Relaxed crystal structures

K2PdC2 (P63/mmc), relaxed in r2SCAN:
{"group": "P6_3/mmc", "cell": {"a": 5.091, "c": 10.543}, "sites": [["K", "4f", "1/3", "2/3", 0.0892], ["Pd", "2b", 0, 0, 0.25], ["C", "4e", 0, 0, 0.0599]]}

K2PtC2 (P63/mmc), relaxed in r2SCAN:
{"group": "P6_3/mmc", "cell": {"a": 5.097, "c": 10.414}, "sites": [["K", "4f", "1/3", "2/3", 0.0899], ["Pt", "2b", 0, 0, 0.25], ["C", "4e", 0, 0, 0.0608]]}

KNaPtC2 (P63mc), relaxed in r2SCAN:
{"group": "P6_3mc", "cell": {"a": 4.841, "c": 10.4}, "sites": [["Pt", "2a", 0, 0, 0], ["C", "2a", 0, 0, 0.189], ["C", "2a", 0, 0, 0.3108], ["Na", "2b", "1/3", "2/3", 0.1218], ["K", "2b", "1/3", "2/3", 0.8149]]}

RbK3Pt2C4 (P63mc), relaxed in r2SCAN:
{"group": "P6_3mc", "cell": {"a": 5.186, "c": 20.834}, "sites": [["Pt", "2a", 0, 0, 0], ["Pt", "2a", 0, 0, 0.2497], ["C", "2a", 0, 0, 0.0943], ["C", "2a", 0, 0, 0.1552], ["C", "2a", 0, 0, 0.3447], ["C", "2a", 0, 0, 0.4054], ["K", "2b", "1/3", "2/3", 0.0817], ["K", "2b", "1/3", "2/3", 0.9221], ["K", "2b", "1/3", "2/3", 0.6813], ["Rb", "2b", "1/3", "2/3", 0.323]]}

K3NaPt2C4 (P63mc), relaxed in r2SCAN:
{"group": "P6_3mc", "cell": {"a": 4.989, "c": 20.814}, "sites": [["Pt", "2a", 0, 0, 0], ["Pt", "2a", 0, 0, 0.2492], ["C", "2a", 0, 0, 0.094], ["C", "2a", 0, 0, 0.1549], ["C", "2a", 0, 0, 0.3443], ["C", "2a", 0, 0, 0.4051], ["Na", "2b", "1/3", "2/3", 0.0668], ["K", "2b", "1/3", "2/3", 0.9142], ["K", "2b", "1/3", "2/3", 0.671], ["K", "2b", "1/3", "2/3", 0.3143]]}

K3PtAuC4 (P63mc), relaxed in r2SCAN:
{"group": "P6_3mc", "cell": {"a": 5.143, "c": 20.755}, "sites": [["Pt", "2a", 0, 0, 0], ["Au", "2a", 0, 0, 0.2488], ["C", "2a", 0, 0, 0.0939], ["C", "2a", 0, 0, 0.1541], ["C", "2a", 0, 0, 0.3448], ["C", "2a", 0, 0, 0.4053], ["K", "2b", "1/3", "2/3", 0.1084], ["K", "2b", "1/3", "2/3", 0.8272], ["K", "2b", "1/3", "2/3", 0.4533]]}
